Relaxed point defects in Cd2Nb2O7 (Fd-3m)

Each is one defect in a periodic cell, named by the atoms that it adds and removes. Nearby atoms may have rearranged, and its site needn't be the most stable one. Unless it was free, the lattice is the bulk crystal's, which may come from another functional.

One O vacancy (Cd16Nb16O55, charge +1, atomic moments summing to 0.6 μB), loosely relaxed in r2SCAN:
87
Lattice="0 10.3888 0 -10.3888 0 0 0 0 10.3888" pbc="T T T"
Nb -7.872 7.93 0.024
Nb -5.187 0.035 0.069
Nb -10.361 5.198 0.103
Cd -2.629 7.767 0.066
O -0.974 3.682 0.742
O -6.562 9.321 0.842
O -5.915 1.615 0.925
O -8.726 4.499 0.935
O -3.846 9.581 1.161
O -1.567 1.12 1.271
O -3.895 6.455 1.345
O -3.582 3.213 1.433
O -7.139 6.765 1.448
O -0.648 6.301 1.523
O -9.127 8.769 1.517
O -6.207 4.118 1.769
O -1.408 8.838 1.92
Nb -7.712 5.227 2.546
Nb -5.176 2.648 2.589
Cd -5.182 7.751 2.612
Nb -2.538 10.355 2.57
Cd -0.144 2.572 2.737
Cd -2.619 5.203 2.67
Nb -10.335 7.796 2.717
Cd -7.767 10.232 2.79
O -4.033 1.104 3.051
O -9.105 6.361 3.353
O -8.518 3.696 3.538
O -6.558 1.753 3.625
O -3.389 9.001 3.822
O -6.5 5.768 3.942
O -1.453 0.689 3.964
O -4.446 3.756 3.966
O -1.361 3.944 3.978
O -6.435 8.946 3.999
O -1.294 7.035 4.051
O -9.204 1.164 4.196
O -9.696 8.902 4.187
O -3.91 6.381 4.522
Nb -7.864 2.563 5.035
Cd -5.17 10.379 5.122
Cd -0.027 5.226 5.217
Nb -2.651 7.817 5.16
Nb -0.037 0.024 5.331
Cd -2.556 2.635 5.319
Nb -5.179 5.13 5.308
Cd -7.767 7.702 5.268
O -6.46 3.652 5.779
O -1.513 9.226 5.921
O -7.254 1.056 6.17
O -9.14 3.35 6.223
O -3.914 1.266 6.444
O -0.693 1.504 6.405
O -4.115 8.483 6.425
O -9.153 6.516 6.523
O -3.922 4.394 6.601
O -6.044 6.341 6.557
O -1.973 6.642 6.666
O -9.378 9.776 6.801
O -1.286 3.998 7.066
O -6.773 8.895 7.131
Nb -7.7 0.058 7.796
Cd -5.11 2.624 7.752
Nb -10.27 2.691 7.828
Nb -2.53 5.23 7.85
Cd -7.799 5.285 7.794
Nb -5.224 7.766 7.821
Cd -0.064 7.798 7.792
Cd -2.704 10.348 7.79
O -8.752 1.696 8.51
O -4.052 6.409 8.563
O -6.222 0.757 8.8
O -9.661 4.251 8.816
O -6.35 4.037 8.927
O -1.441 9.006 9.031
O -4.618 9.089 9.043
O -1.066 1.833 9.078
O -3.225 3.832 9.168
O -6.645 7.134 9.179
O -1.434 5.905 9.295
O -8.551 9.475 9.344
O -3.649 1.172 9.668
O -9.323 6.846 9.793
Cd -7.573 2.784 10.245
Cd -5.126 5.237 10.34
Cd -0.136 10.272 10.291
Nb -2.511 2.539 10.387

One O vacancy (Cd16Nb16O55, charge +2), loosely relaxed in HSE06:
87
Lattice="0 10.3888 0 -10.3888 0 0 0 0 10.3888" pbc="T T T"
Cd -0.005 0.043 0.032
Nb -7.725 7.843 0.025
Nb -2.616 2.667 0.073
O -1.233 3.959 0.725
O -6.384 9.302 0.852
O -3.631 9.581 1.002
O -8.963 4.446 1.168
O -9.059 1.26 1.331
O -1.828 1.372 1.333
O -3.824 6.52 1.268
O -0.59 6.519 1.312
O -6.918 6.486 1.368
O -8.894 8.485 1.504
O -6.55 3.46 1.584
O -3.778 3.521 1.575
O -1.146 9.182 1.952
Nb -7.768 5.144 2.491
Nb -2.686 0.075 2.578
Cd -10.36 2.574 2.592
Cd -2.466 5.245 2.568
Cd -5.135 7.796 2.568
Nb -10.367 7.854 2.575
Cd -7.765 10.363 2.635
O -4.247 1.166 2.762
Nb -5.159 2.942 2.774
O -8.888 6.41 3.35
O -6.06 4.912 3.484
O -3.356 9.016 3.71
O -8.533 3.778 3.784
O -6.494 1.83 3.861
O -1.201 3.909 3.878
O -1.305 7.023 3.865
O -6.506 9.026 3.942
O -1.502 0.69 3.981
O -9.72 8.937 4.114
O -4.202 3.533 4.334
O -4.015 6.425 4.447
O -9.156 1.213 4.47
Nb -7.8 2.607 5.106
Cd -10.351 5.205 5.14
Nb -2.598 7.782 5.104
Cd -5.268 0.018 5.209
Cd -7.882 7.833 5.227
Nb -0.011 10.371 5.226
Cd -2.44 2.569 5.302
Nb -5.112 5.084 5.252
O -6.626 3.905 5.91
O -1.45 9.086 5.895
O -4.079 8.493 6.274
O -9.219 3.221 6.402
O -6.042 6.475 6.373
O -2.041 6.488 6.444
O -7.17 1.285 6.511
O -3.97 1.273 6.543
O -0.838 1.296 6.524
O -9.152 6.504 6.522
O -4.039 4.509 6.705
O -9.279 9.778 6.684
O -1.39 3.921 7.095
O -6.658 9.055 7.141
Nb -5.215 7.712 7.606
Cd -7.844 5.151 7.723
Cd -2.542 10.367 7.683
Cd -5.24 2.618 7.793
Nb -0.011 2.561 7.769
Nb -2.548 5.223 7.849
Cd -10.369 7.851 7.82
Nb -7.764 0.049 7.858
O -3.893 6.647 8.46
O -9.179 1.355 8.608
O -4.437 9.313 8.764
O -9.729 4.008 8.963
O -6.502 3.978 9.005
O -1.482 1.989 9.077
O -1.246 6.027 9.081
O -1.26 9.137 9.09
O -6.551 0.78 9.214
O -6.353 7.279 9.193
O -3.316 4.078 9.27
O -8.489 9.17 9.258
O -8.97 6.547 9.772
O -4.195 1.567 10.107
Nb -5.037 10.226 10.223
Cd -7.804 2.584 10.308
Nb -10.352 5.195 10.352
Cd -5.176 5.246 10.357
Cd -2.513 7.771 10.369

One O vacancy (Cd16Nb16O55, charge +1, atomic moments summing to 0.9 μB), loosely relaxed in HSE06:
87
Lattice="0 10.3888 0 -10.3888 0 0 0 0 10.3888" pbc="T T T"
Cd -10.369 0.033 0.023
Nb -2.538 2.701 0.074
Nb -7.649 7.921 0.062
O -1.253 3.983 0.719
O -6.38 9.364 0.924
O -3.673 9.535 1.056
O -8.987 4.437 1.18
O -9.074 1.274 1.331
O -6.898 6.464 1.336
O -3.819 6.521 1.258
O -0.614 6.516 1.317
O -1.849 1.399 1.406
O -8.928 8.548 1.504
O -6.595 3.435 1.607
O -3.823 3.541 1.558
O -1.174 9.185 1.95
Nb -7.767 5.134 2.469
Cd -2.429 5.25 2.539
Nb -2.712 0.061 2.56
Cd -10.356 2.614 2.571
Cd -5.099 7.825 2.565
Nb -10.357 7.868 2.555
Cd -7.761 10.374 2.639
O -4.28 1.16 2.766
Nb -5.151 2.938 2.762
O -8.871 6.43 3.314
O -6.057 4.916 3.469
O -8.542 3.817 3.809
O -3.345 9.014 3.756
O -6.519 1.827 3.883
O -1.202 3.904 3.888
O -1.266 7.024 3.878
O -1.522 0.658 4.018
O -6.487 9.026 3.953
O -9.713 8.954 4.103
O -4.208 3.517 4.336
O -3.968 6.4 4.404
O -9.167 1.241 4.486
Nb -7.775 2.631 5.114
Cd -10.34 5.222 5.122
Nb -2.566 7.78 5.133
Nb -0.023 0.001 5.196
Nb -5.102 5.113 5.216
Cd -7.872 7.825 5.201
Cd -5.231 10.357 5.239
Cd -2.442 2.554 5.306
O -6.636 3.939 5.914
O -1.379 9.027 5.947
O -6.029 6.515 6.292
O -4.008 8.476 6.307
O -9.245 3.245 6.406
O -2.032 6.399 6.407
O -9.132 6.512 6.518
O -0.839 1.242 6.559
O -7.194 1.341 6.558
O -3.966 1.262 6.555
O -9.227 9.768 6.647
O -4.069 4.512 6.691
O -1.442 3.829 7.124
O -6.573 9.112 7.116
Nb -5.214 7.679 7.633
Cd -2.541 10.345 7.7
Nb -7.769 0.024 7.833
Nb -10.371 2.549 7.76
Cd -5.237 2.631 7.789
Cd -7.815 5.211 7.761
Nb -2.559 5.191 7.837
Cd -10.326 7.878 7.831
O -3.868 6.624 8.467
O -9.174 1.332 8.618
O -4.426 9.268 8.808
O -9.763 3.954 8.999
O -6.509 3.973 9.014
O -1.458 1.927 9.12
O -1.256 6.009 9.05
O -6.366 7.216 9.103
O -1.258 9.121 9.109
O -6.552 0.77 9.224
O -3.353 4.029 9.241
O -8.517 9.143 9.218
O -8.978 6.53 9.733
O -4.147 1.533 10.121
Nb -5.049 10.26 10.217
Cd -7.822 2.577 10.3
Nb -10.288 5.288 10.303
Cd -5.158 5.226 10.36
Cd -2.523 7.767 10.36

La in place of one Cd atom (Cd15LaNb16O56, charge +1), loosely relaxed in r2SCAN:
88
Lattice="0 10.3888 0 -10.3888 0 0 0 0 10.3888" pbc="T T T"
Cd -7.725 2.656 0.047
Nb -10.384 5.184 0.006
Nb -5.186 10.378 0.015
O -1.288 3.879 0.741
O -6.511 9.099 0.735
O -5.908 1.306 1.305
O -1.848 1.269 1.263
O -3.878 3.328 1.306
O -9.08 4.481 1.309
O -7.059 6.512 1.307
O -3.911 6.472 1.303
O -0.742 6.498 1.285
O -9.131 8.538 1.254
O -3.889 9.643 1.295
O -8.998 1.388 1.391
O -1.277 9.117 1.831
O -6.481 3.914 1.854
Nb -2.606 0.019 2.616
Nb -5.189 2.62 2.595
Nb -7.785 5.216 2.607
Cd -2.597 5.186 2.596
Cd -5.19 7.788 2.596
Nb -0.013 7.787 2.606
Cd -7.73 0.043 2.653
Cd -10.351 2.653 2.651
O -3.886 1.309 3.324
O -9.081 6.515 3.322
O -1.281 0.734 3.88
O -6.482 1.863 3.902
O -8.526 3.915 3.909
O -4.449 3.895 3.902
O -1.3 3.91 3.912
O -6.486 5.936 3.9
O -1.309 7.056 3.878
O -9.65 9.103 3.872
O -6.473 9.088 3.908
O -3.326 9.083 3.878
O -9.083 1.306 4.485
O -3.899 6.486 4.455
Cd -5.196 0.005 5.189
Nb -7.783 2.608 5.191
Cd -2.6 2.601 5.2
Cd -10.387 5.198 5.186
Nb -5.193 5.188 5.199
Cd -7.788 7.795 5.196
Nb -2.613 7.785 5.178
Nb -10.377 10.381 5.207
O -6.49 3.897 5.939
O -1.305 9.08 5.895
O -7.063 1.309 6.503
O -3.915 1.298 6.478
O -0.743 1.293 6.492
O -9.083 3.328 6.504
O -3.897 4.448 6.494
O -9.086 6.472 6.473
O -5.935 6.49 6.488
O -1.858 6.484 6.478
O -3.905 8.526 6.481
O -9.09 9.642 6.497
O -1.313 3.881 7.063
O -6.506 9.08 7.058
Cd -0.032 7.733 7.729
Cd -2.662 10.338 7.732
Nb -7.764 0.011 7.784
Cd -5.192 2.602 7.79
Nb 0 2.613 7.772
Cd -7.792 5.191 7.791
Nb -2.602 5.202 7.778
Nb -5.204 7.781 7.784
O -9.131 1.258 8.536
O -3.904 6.486 8.536
O -1.393 8.988 8.986
O -6.507 0.743 9.105
O -1.276 1.845 9.111
O -9.647 3.876 9.099
O -6.474 3.914 9.085
O -3.327 3.889 9.08
O -1.299 5.898 9.083
O -6.504 7.061 9.081
O -8.545 9.113 9.11
O -4.489 9.094 9.073
O -9.092 6.488 9.646
O -3.896 1.295 9.653
La -0.009 0 10.377
Nb -2.613 2.612 10.372
Cd -5.196 5.2 10.385
Cd -2.641 7.724 10.355
Nb -7.787 7.777 10.383

La in place of one Cd atom (Cd15LaNb16O56, charge -1), loosely relaxed in r2SCAN:
88
Lattice="0 10.3888 0 -10.3888 0 0 0 0 10.3888" pbc="T T T"
Cd -7.704 2.674 0.038
La -10.379 0.016 0.051
O -1.241 3.957 0.713
O -6.503 9.221 0.787
O -0.697 6.589 1.115
O -5.878 1.449 1.191
O -9.028 4.547 1.196
O -1.77 1.332 1.324
O -3.794 3.344 1.34
O -3.913 6.519 1.307
O -9.121 8.621 1.334
O -3.9 9.85 1.279
O -8.98 1.422 1.408
O -7.165 6.675 1.5
O -6.378 4.056 1.863
O -1.27 9.171 1.9
Cd -2.645 5.121 2.536
Nb -0.011 7.687 2.521
Nb -5.206 2.561 2.604
Nb -7.831 5.115 2.604
Cd -5.296 7.749 2.592
Nb -2.635 10.375 2.594
Cd -7.735 0.037 2.655
Cd -10.358 2.636 2.676
O -3.83 1.403 3.379
O -9.283 6.366 3.367
O -1.508 7.084 3.708
O -8.484 3.763 3.826
O -1.285 0.771 3.947
O -6.511 1.916 3.858
O -1.32 3.918 3.891
O -4.492 3.99 3.886
O -6.495 9.083 3.925
O -3.384 9.146 3.901
O -9.698 8.977 3.97
O -6.695 5.943 4.068
O -9.056 1.178 4.371
O -4.115 6.565 4.536
Nb -2.688 7.697 5.135
Cd -2.559 2.584 5.193
Nb -5.364 5.086 5.188
Cd -0.011 5.231 5.179
Cd -7.821 7.818 5.222
Nb -0.045 10.299 5.17
Cd -5.117 10.373 5.178
Nb -7.917 2.434 5.333
O -1.352 9.035 5.871
O -6.556 3.785 6.019
O -6.795 1.097 6.311
O -9.248 3.561 6.292
O -1.863 6.411 6.35
O -3.852 1.329 6.489
O -3.95 4.468 6.492
O -9.083 6.523 6.5
O -3.931 8.561 6.487
O -0.816 1.188 6.595
O -5.972 6.398 6.639
O -9.161 9.55 6.595
O -1.316 3.787 7.11
O -6.578 9.043 7.201
Nb -10.197 2.47 7.634
Nb -7.887 0.173 7.665
Nb -2.594 5.1 7.716
Nb -5.228 7.783 7.748
Cd -0.046 7.755 7.725
Cd -2.634 10.34 7.716
Cd -5.155 2.598 7.793
Cd -7.791 5.222 7.797
O -3.804 6.539 8.481
O -9.056 1.323 8.813
O -1.215 5.954 8.947
O -6.443 0.851 8.981
O -9.545 3.937 8.956
O -1.362 9.032 9.009
O -6.452 3.934 9.082
O -3.309 3.947 9.131
O -4.432 9.1 9.117
O -1.155 1.914 9.166
O -8.483 9.224 9.196
O -6.357 7.091 9.283
O -3.832 1.315 9.609
O -9.033 6.546 9.627
Nb -0.008 5.117 10.219
Cd -2.658 7.683 10.252
Nb -5.276 10.383 10.267
Nb -2.572 2.551 10.359
Cd -5.136 5.189 10.376
Nb -7.797 7.81 10.368

La in place of one Cd atom (Cd15LaNb16O56, charge +2, atomic moments summing to 0.9 μB), loosely relaxed in r2SCAN:
88
Lattice="0 10.3888 0 -10.3888 0 0 0 0 10.3888" pbc="T T T"
Cd -7.649 2.683 0.124
Nb -10.368 5.118 0.12
Cd -2.588 7.726 0.061
Nb -5.258 0.003 0.151
O -6.505 9.032 0.668
O -1.149 3.729 0.764
O -6.958 6.443 1.131
O -1.878 1.177 1.204
O -8.889 4.417 1.163
O -9.131 8.488 1.15
O -3.849 9.58 1.18
O -3.877 6.449 1.342
O -0.695 6.414 1.308
O -9.013 1.352 1.363
O -5.926 1.214 1.508
O -3.659 3.25 1.602
O -1.273 9.015 1.737
O -6.351 3.838 1.832
Nb -2.577 0.01 2.59
Cd -2.56 5.171 2.644
Nb -7.659 5.271 2.561
Cd -5.198 7.778 2.559
Nb -10.359 7.854 2.643
Cd -7.726 0.049 2.718
Cd -10.376 2.615 2.679
Nb -5.097 2.654 2.72
O -8.943 6.547 3.159
O -3.931 1.114 3.385
O -3.256 8.863 3.703
O -1.227 0.59 3.79
O -8.507 3.934 3.78
O -6.294 5.88 3.755
O -9.566 9.137 3.797
O -1.303 3.865 3.94
O -1.163 6.978 3.897
O -6.44 9.073 3.884
O -6.487 1.848 4.034
O -4.502 3.707 4.207
O -9.132 1.331 4.447
O -3.743 6.263 4.518
Nb -7.861 2.642 5.119
Cd -10.36 5.217 5.126
Nb -2.627 7.715 5.107
Cd -5.187 0.025 5.172
Cd -7.746 7.884 5.248
Cd -2.603 2.606 5.273
Nb 0.001 10.361 5.295
Nb -5.257 5.217 5.369
O -1.18 8.93 5.832
O -6.76 4.133 5.933
O -9.365 3.356 6.327
O -5.878 6.774 6.317
O -0.885 1.231 6.432
O -9.065 6.499 6.421
O -3.797 8.577 6.403
O -8.976 9.679 6.4
O -3.974 1.338 6.509
O -1.829 6.411 6.486
O -7.194 1.59 6.674
O -4.157 4.551 6.821
O -6.393 9.326 6.995
O -1.599 3.728 7.154
Cd -2.675 0.009 7.711
Cd -0.044 7.673 7.683
Nb -7.702 0.095 7.803
Cd -5.233 2.62 7.826
Nb -0.03 2.636 7.754
Cd -7.868 5.206 7.805
Nb -2.563 5.262 7.84
Nb -5.115 7.925 7.807
O -9.329 1.164 8.418
O -3.805 6.709 8.572
O -6.493 7.145 8.913
O -4.527 9.37 8.941
O -9.68 3.838 9.017
O -1.384 8.973 8.96
O -8.548 9.092 9.012
O -1.427 1.792 9.064
O -6.489 3.962 9.095
O -1.222 5.868 9.091
O -6.703 0.83 9.282
O -3.342 4.128 9.381
O -9.051 6.399 9.574
O -4.129 1.518 9.762
Nb -2.66 2.609 10.341
Nb -7.854 7.736 10.268
La -0.017 10.363 10.331
Cd -5.182 5.26 10.368

La in place of one Cd atom (Cd15LaNb16O56, charge +2, atomic moments summing to 0.8 μB), loosely relaxed in HSE06:
88
Lattice="0 10.3888 0 -10.3888 0 0 0 0 10.3888" pbc="T T T"
Cd -7.581 2.766 0.033
Nb -10.377 5.1 0.137
Cd -2.591 7.709 0.052
Nb -5.268 10.374 0.162
O -6.524 9.042 0.672
O -1.183 3.743 0.769
O -9.148 8.557 1.15
O -1.814 1.17 1.194
O -8.917 4.394 1.182
O -7.037 6.458 1.155
O -3.87 9.623 1.214
O -3.882 6.448 1.332
O -0.641 6.422 1.311
O -8.967 1.421 1.44
O -5.98 1.237 1.456
O -3.713 3.209 1.515
O -1.286 9.015 1.74
O -6.378 3.859 1.839
Nb -2.565 0.04 2.585
Nb -7.691 5.272 2.578
Cd -5.162 7.74 2.602
Nb -10.377 7.868 2.648
Nb -5.12 2.663 2.674
Cd -2.616 5.18 2.657
Cd -0.088 2.65 2.755
Cd -7.675 10.354 2.767
O -8.971 6.551 3.162
O -3.934 1.14 3.323
O -3.211 8.934 3.75
O -1.237 0.639 3.796
O -8.517 3.931 3.798
O -6.342 5.86 3.779
O -9.574 9.148 3.786
O -1.181 7.027 3.892
O -6.393 9.029 3.932
O -6.481 1.846 4
O -1.358 3.926 3.985
O -4.516 3.76 4.104
O -9.135 1.336 4.41
O -3.791 6.342 4.505
Nb -7.849 2.612 5.102
Nb -2.636 7.741 5.128
Cd -5.166 0.018 5.186
Cd -10.367 5.23 5.153
Cd -2.63 2.654 5.315
Cd -7.73 7.862 5.274
Nb -0.004 10.373 5.291
Nb -5.245 5.202 5.356
O -1.188 8.964 5.814
O -6.693 4.062 5.896
O -0.83 1.243 6.442
O -9.299 3.313 6.36
O -9.064 6.5 6.437
O -5.875 6.695 6.377
O -3.811 8.558 6.429
O -8.992 9.727 6.395
O -3.967 1.339 6.509
O -1.841 6.433 6.486
O -7.212 1.512 6.619
O -4.05 4.527 6.699
O -6.422 9.266 7.028
O -1.502 3.763 7.169
Cd -0.045 7.69 7.689
Cd -2.702 10.387 7.729
Nb -7.695 0.069 7.814
Nb -10.368 2.621 7.774
Cd -5.229 2.627 7.807
Cd -7.834 5.231 7.79
Nb -2.526 5.248 7.833
Nb -5.123 7.891 7.838
O -9.286 1.179 8.491
O -3.843 6.631 8.545
O -9.688 3.852 9.025
O -6.44 4.013 9.026
O -6.51 7.186 8.958
O -1.399 8.976 8.966
O -8.579 9.087 9.004
O -4.55 9.304 8.982
O -1.399 1.774 9.054
O -1.247 5.851 9.117
O -6.654 0.824 9.23
O -3.312 4.038 9.289
O -9.074 6.412 9.61
O -4.069 1.436 9.769
La -0.09 10.298 10.249
Nb -2.648 2.581 10.312
Cd -5.171 5.273 10.347
Nb -7.888 7.741 10.297

La in place of one Cd atom (Cd15LaNb16O56, charge +1), loosely relaxed in HSE06:
88
Lattice="0 10.3888 0 -10.3888 0 0 0 0 10.3888" pbc="T T T"
Nb -10.384 5.182 0.008
Nb -5.184 10.377 0.017
Cd -7.722 2.661 0.053
O -1.285 3.874 0.721
O -6.515 9.103 0.715
O -1.846 1.256 1.25
O -9.141 8.542 1.243
O -5.885 1.307 1.306
O -3.871 3.303 1.307
O -9.078 4.503 1.31
O -7.083 6.519 1.306
O -3.911 6.471 1.302
O -0.72 6.5 1.282
O -3.885 9.663 1.29
O -8.996 1.39 1.391
O -1.265 9.128 1.828
O -6.478 3.916 1.876
Nb -2.594 0.021 2.61
Nb -5.188 2.62 2.595
Nb -7.783 5.221 2.608
Cd -2.595 5.186 2.595
Cd -5.19 7.791 2.595
Nb -0.014 7.795 2.598
Cd -7.727 0.048 2.657
Cd -10.343 2.657 2.656
O -3.879 1.307 3.3
O -9.08 6.522 3.297
O -1.278 0.714 3.876
O -6.48 1.885 3.905
O -8.504 3.917 3.909
O -4.469 3.893 3.903
O -1.297 3.91 3.912
O -6.485 5.915 3.901
O -1.308 7.08 3.871
O -9.67 9.107 3.867
O -6.473 9.09 3.909
O -3.302 9.082 3.869
O -9.084 1.307 4.506
O -3.898 6.484 4.474
Cd -5.197 0.006 5.188
Nb -7.784 2.607 5.19
Cd -2.597 2.599 5.201
Nb -5.193 5.186 5.202
Cd 0.001 5.199 5.187
Cd -7.789 7.797 5.197
Nb -2.614 7.786 5.175
Nb -10.376 10.379 5.21
O -6.492 3.896 5.919
O -1.305 9.078 5.873
O -7.088 1.308 6.51
O -3.916 1.296 6.476
O -0.725 1.287 6.495
O -9.084 3.304 6.51
O -3.897 4.47 6.496
O -9.088 6.473 6.473
O -5.914 6.49 6.489
O -1.88 6.482 6.476
O -3.908 8.505 6.477
O -9.094 9.662 6.5
O -1.312 3.872 7.086
O -6.515 9.081 7.081
Cd -0.041 7.73 7.726
Cd -2.666 10.334 7.727
Nb -7.77 0.013 7.795
Cd -5.191 2.6 7.792
Nb 0.001 2.604 7.778
Cd -7.794 5.191 7.792
Nb -2.599 5.201 7.78
Nb -5.206 7.783 7.783
O -9.144 1.245 8.538
O -3.904 6.486 8.513
O -1.396 8.988 8.987
O -6.513 0.723 9.11
O -1.266 1.84 9.122
O -9.667 3.869 9.104
O -6.474 3.915 9.087
O -3.304 3.884 9.083
O -1.298 5.876 9.083
O -6.509 7.086 9.081
O -8.55 9.125 9.122
O -4.511 9.095 9.073
O -3.895 1.292 9.671
O -9.094 6.49 9.665
Cd -2.647 7.723 10.349
La -0.01 0.002 10.377
Nb -2.606 2.603 10.371
Cd -5.196 5.201 10.384
Nb -7.796 7.785 10.38

La in place of one Cd atom (Cd15LaNb16O56, charge -1), loosely relaxed in HSE06:
88
Lattice="0 10.3888 0 -10.3888 0 0 0 0 10.3888" pbc="T T T"
Cd -7.699 2.67 0.039
La -10.385 0.009 0.061
O -1.23 3.97 0.69
O -6.489 9.226 0.775
O -0.681 6.589 1.128
O -5.857 1.448 1.2
O -9.022 4.559 1.2
O -1.779 1.328 1.32
O -3.786 3.328 1.344
O -3.918 6.511 1.298
O -9.131 8.609 1.334
O -3.893 9.853 1.282
O -8.972 1.426 1.413
O -7.179 6.666 1.483
O -6.383 4.053 1.871
O -1.269 9.178 1.91
Cd -2.65 5.109 2.532
Nb -0.016 7.689 2.523
Nb -5.207 2.564 2.606
Nb -7.827 5.112 2.602
Cd -5.308 7.739 2.587
Nb -2.638 10.369 2.589
Cd -7.734 0.045 2.664
Cd -10.35 2.633 2.684
O -9.277 6.373 3.342
O -3.836 1.4 3.355
O -1.503 7.104 3.716
O -8.469 3.771 3.821
O -6.504 1.94 3.855
O -1.322 3.912 3.89
O -4.516 3.993 3.892
O -6.5 9.078 3.922
O -3.368 9.146 3.894
O -1.291 0.745 3.958
O -9.727 8.974 3.98
O -6.676 5.92 4.056
O -9.057 1.177 4.399
O -4.103 6.562 4.55
Nb -2.685 7.701 5.131
Cd -2.559 2.579 5.193
Nb -5.353 5.095 5.197
Cd -0.002 5.222 5.18
Cd -7.821 7.814 5.217
Nb -0.054 10.293 5.169
Cd -5.128 10.378 5.182
Nb -7.917 2.436 5.34
O -1.358 9.035 5.852
O -6.557 3.791 5.994
O -6.816 1.091 6.307
O -9.26 3.542 6.287
O -1.885 6.41 6.345
O -3.85 1.333 6.49
O -3.949 4.483 6.498
O -9.083 6.527 6.498
O -3.942 8.546 6.48
O -0.792 1.185 6.6
O -5.963 6.406 6.636
O -9.165 9.573 6.597
O -1.325 3.788 7.13
O -6.582 9.037 7.214
Nb -10.198 2.471 7.644
Nb -7.892 0.174 7.67
Nb -2.591 5.102 7.717
Nb -5.233 7.79 7.742
Cd -0.045 7.757 7.724
Cd -2.63 10.34 7.71
Cd -5.154 2.596 7.79
Cd -7.794 5.225 7.79
O -3.814 6.535 8.46
O -9.075 1.304 8.803
O -6.437 0.831 8.986
O -9.559 3.942 8.961
O -1.21 5.935 8.951
O -1.371 9.021 8.998
O -6.456 3.929 9.075
O -3.282 3.953 9.136
O -4.453 9.11 9.116
O -1.154 1.931 9.178
O -8.47 9.226 9.207
O -6.367 7.12 9.274
O -3.822 1.325 9.636
O -9.024 6.555 9.648
Nb -10.381 5.129 10.226
Cd -2.667 7.669 10.226
Nb -5.265 0.002 10.273
Nb -2.565 2.558 10.364
Cd -5.142 5.188 10.363
Nb -7.791 7.819 10.37
